Relaxed structures: R-3m SrSn2As2(0001) on Fm-3m Pt(111)

3 cells of SrSn2As2(0001) on 7 of Pt(111), with [10-10] along [2-31]; the film is strained by +0.5% and +0.5% in the plane and −0.4% along its normal. The learned potential PET-MAD placed the film on the substrate, for up to three pairs of terminations. DFT then relaxed up to 6 Å on each side of the interface, with the rest of the substrate held and the rest of the film rigid, and the same atoms of each slab alone.

The interface (12 As, 42 Pt, 12 Sn and 6 Sr atoms), relaxed in r2SCAN+rVV10:
72
Lattice="-1.3914 7.2298 0 -5.5655 -4.8199 0 0 0 43.2" pbc="T T F"
Pt -5.564 -1.602 7.026
Pt -2.781 -1.602 7.026
Pt -4.172 0.808 7.026
Pt -1.389 0.808 7.026
Pt -5.564 3.218 7.026
Pt -2.781 3.218 7.026
Pt -1.39 5.628 7.026
Pt -5.565 -3.213 9.317
Pt -4.173 -0.803 9.317
Pt -1.391 -0.803 9.317
Pt -5.565 1.607 9.317
Pt -2.782 1.607 9.317
Pt -4.173 4.017 9.317
Pt -1.39 4.017 9.317
Pt -4.174 -2.41 11.569
Pt -5.566 0 11.569
Pt -2.783 0 11.569
Pt 0 0 11.569
Pt -4.174 2.41 11.569
Pt -1.391 2.41 11.569
Pt -2.783 4.82 11.569
Pt -5.566 -1.602 13.822
Pt -2.78 -1.605 13.822
Pt -4.165 0.805 13.805
Pt -1.387 0.805 13.819
Pt -5.568 3.221 13.803
Pt -2.782 3.212 13.82
Pt -1.393 5.619 13.803
Pt -5.558 1.602 16.04
Pt -5.55 -3.211 16.087
Pt -4.167 -0.804 16.08
Pt -1.379 -0.81 16.079
Pt -2.771 1.592 16.09
Pt -4.169 4.008 16.079
Pt -1.394 4.015 16.089
Pt -5.561 -4.809 18.38
Pt -4.176 -2.423 18.416
Pt -5.568 -0.013 18.38
Pt -2.777 0.006 18.416
Pt -4.153 2.401 18.38
Pt -1.383 2.405 18.394
Pt -2.763 4.811 18.415
Sn -5.555 1.599 20.538
Sn -2.774 -1.616 20.554
Sn -1.38 2.4 20.914
As -5.082 -0.794 22.078
As -0.903 -0.026 22.077
As -3.718 3.2 22.08
Sr -4.618 -3.228 24.059
Sr -3.24 0.786 24.06
Sr -1.844 4.815 24.059
As -2.77 -1.62 26.026
As -5.552 1.594 26.026
As -1.378 2.397 26.026
Sn -5.089 -0.816 27.377
Sn -0.914 -0.013 27.377
Sn -3.697 3.2 27.377
Sn -4.625 -3.226 29.606
Sn -3.233 0.79 29.606
Sn -1.842 4.807 29.606
As -2.77 -1.62 30.957
As -5.552 1.594 30.957
As -1.378 2.397 30.957
Sr -5.093 -0.816 32.919
Sr -0.918 -0.012 32.919
Sr -3.701 3.201 32.919
As -4.63 -3.226 34.842
As -3.239 0.79 34.842
As -1.847 4.807 34.842
Sn -2.773 -1.619 36.221
Sn -5.556 1.595 36.221
Sn -1.381 2.398 36.221

The strained slab of R-3m SrSn2As2(0001) alone (12 As, 12 Sn and 6 Sr atoms), relaxed in r2SCAN+rVV10:
30
Lattice="-1.3914 7.2298 0 -5.5655 -4.8199 0 0 0 28.8" pbc="T T F"
Sn -2.774 -1.628 6.621
Sn -5.557 1.585 6.621
Sn -1.383 2.389 6.621
As -5.093 -0.824 8.01
As -0.918 -0.021 8.01
As -3.701 3.192 8.01
Sr -4.629 -3.235 9.963
Sr -3.237 0.782 9.963
Sr -1.846 4.798 9.963
As -2.773 -1.629 11.932
As -5.556 1.585 11.932
As -1.382 2.388 11.932
Sn -5.092 -0.825 13.283
Sn -0.918 -0.022 13.283
Sn -3.701 3.191 13.283
Sn -4.628 -3.235 15.513
Sn -3.237 0.781 15.513
Sn -1.846 4.798 15.513
As -2.773 -1.629 16.864
As -5.556 1.585 16.864
As -1.382 2.388 16.864
Sr -5.096 -0.825 18.826
Sr -0.922 -0.021 18.826
Sr -3.705 3.192 18.826
As -4.633 -3.235 20.749
As -3.242 0.781 20.749
As -1.851 4.798 20.749
Sn -2.776 -1.628 22.128
Sn -5.559 1.586 22.128
Sn -1.385 2.389 22.128
